Relaxed surfaces of GdGe5Te14SbBi6 (Cm)

Miller indices refer to the conventional cell with roughly a = 7.5 Å, b = 12.9 Å, c = 17.4 Å, beta = 90.1°. A slab's termination, or an adsorbate's site, needn't be the most stable one. Unless it was free, the lattice is the bulk crystal's, which may come from another functional.

A (001) slab (6 Bi, 1 Gd, 5 Ge, 1 Sb and 14 Te atoms, net moment 7 μB), relaxed in r2SCAN+rVV10 with the first 9 atoms held:
27
Lattice="7.5206 0 0 -3.6953 6.5501 0 0 0 29.8892" pbc="T T F"
Ge 3.815 2.42 13.148
Ge 0.233 4.512 13.148
Gd 3.774 6.462 13.283
Te 1.242 2.127 15.041
Te 4.986 4.247 15.015
Te 1.249 6.43 15.015
Ge 2.598 4.449 16.621
Ge 2.443 0.137 16.767
Ge -1.081 2.195 16.767
Te 3.77 2.168 7.745
Te 0.036 4.348 7.745
Te 3.803 6.512 7.688
Bi 5.083 0.019 9.432
Bi -2.481 4.436 9.432
Bi 1.317 2.255 9.478
Sb 2.492 4.266 11.523
Te 6.215 2.174 11.572
Te -1.16 6.481 11.572
Te 3.711 2.064 18.392
Te -0.026 4.247 18.392
Te 3.777 6.467 18.358
Bi 1.262 2.161 20.444
Bi 5.046 4.302 20.49
Bi 1.268 6.509 20.49
Te 6.214 2.067 22.197
Te 2.483 4.252 22.201
Te -1.253 6.428 22.197

A (13-3) slab (24 Bi, 4 Gd, 20 Ge, 4 Sb and 56 Te atoms, net moment 28 μB), relaxed in r2SCAN+rVV10 with the first 27 atoms held:
108
Lattice="13.1009 0 0 -6.5339 20.7473 0 0 0 28.0726" pbc="T T F"
Te -2.177 14.666 14.041
Te 2.194 14.662 14.035
Te 2.221 19.208 14.014
Te 6.543 14.617 14.058
Sb -2.237 19.175 14.058
Te 6.527 19.266 14.103
Gd 6.499 0.587 14.163
Bi -4.251 16.84 14.193
Bi 0.063 16.812 14.239
Bi 4.477 16.769 14.171
Ge 2.457 0.518 14.304
Te -0.071 2.713 14.265
Te 4.297 2.712 14.264
Te 8.727 2.754 14.281
Ge 11.102 0.603 14.436
Ge 6.749 4.866 14.373
Ge 11.062 4.804 14.547
Bi 2.263 9.337 14.55
Bi -2.147 9.378 14.524
Bi 6.609 9.358 14.492
Ge 2.259 4.983 14.555
Te -0.008 6.887 14.585
Te 4.326 6.903 14.551
Te 8.692 6.904 14.552
Te -0.008 11.471 14.605
Te 4.362 11.472 14.601
Te 8.73 11.467 14.599
Sb -2.185 15.098 7.587
Te -2.546 10.604 7.666
Te 2.19 15.07 7.701
Te 6.332 15.196 7.721
Te 2.167 19.443 7.878
Te 6.483 19.382 7.915
Bi 5.306 12.512 8.023
Bi -0.541 12.662 7.964
Gd 0.052 17.197 7.993
Te -2.263 19.261 7.952
Te -0.054 2.817 8.125
Te 4.28 2.837 8.071
Te 8.657 2.814 8.099
Bi 8.544 12.747 8.056
Ge 4.132 16.982 8.102
Ge 6.809 0.663 8.197
Te -0.065 7.419 8.243
Te 4.308 7.391 8.217
Te 8.64 7.378 8.224
Ge -4.09 17.026 8.177
Ge 10.996 0.527 8.28
Ge 1.88 0.645 8.275
Bi 2.2 5.127 8.344
Bi 6.501 5.139 8.269
Bi 10.903 5.342 8.306
Ge -2.013 19.296 10.733
Ge 4.409 2.761 10.803
Te 4.459 12.628 10.829
Te 6.445 0.668 10.95
Ge 0.036 2.755 10.905
Ge 8.753 2.905 10.866
Te -0.092 12.572 10.878
Bi 2.27 14.753 10.928
Sb 4.237 17.137 10.861
Te -4.345 17.175 10.885
Te 2.133 0.694 11.008
Te 10.814 0.69 11.024
Te 8.671 12.699 10.965
Bi -2.13 14.737 10.975
Te -0.015 17.263 10.961
Gd 6.472 19.311 10.958
Bi 6.529 14.885 11.099
Te 2.093 4.899 11.242
Te 6.482 4.884 11.172
Te 10.832 4.888 11.187
Bi 0.007 7.487 11.22
Bi 4.341 7.457 11.17
Bi 8.722 7.467 11.229
Ge 2.332 19.153 11.162
Te 2.154 9.526 11.328
Te 6.512 9.513 11.336
Te -2.239 9.526 11.394
Ge 8.978 2.532 17.001
Ge 4.602 2.678 16.992
Bi -1.985 18.914 16.994
Te 2.208 0.513 17.109
Te 6.506 4.74 17.116
Sb 10.905 0.529 17.156
Te 6.583 0.599 17.194
Gd 0.003 2.634 17.17
Te 0.042 16.729 17.162
Te 4.453 16.694 17.162
Te -4.317 16.762 17.173
Te 10.87 4.691 17.293
Te 2.201 4.769 17.298
Ge 4.595 6.906 17.285
Ge 0.161 7.069 17.332
Ge 8.763 7.171 17.312
Bi 6.614 18.88 17.42
Te -2.228 8.937 17.598
Te 6.56 8.922 17.565
Te 2.155 8.958 17.569
Bi 0.006 11.629 17.571
Bi 4.368 11.687 17.569
Bi 8.761 11.661 17.574
Bi 2.551 18.934 17.599
Te -2.203 13.603 17.789
Te 2.155 13.585 17.841
Te 6.536 13.615 17.778
Te 6.159 19.1 20.313
Te 3.412 18.857 20.404
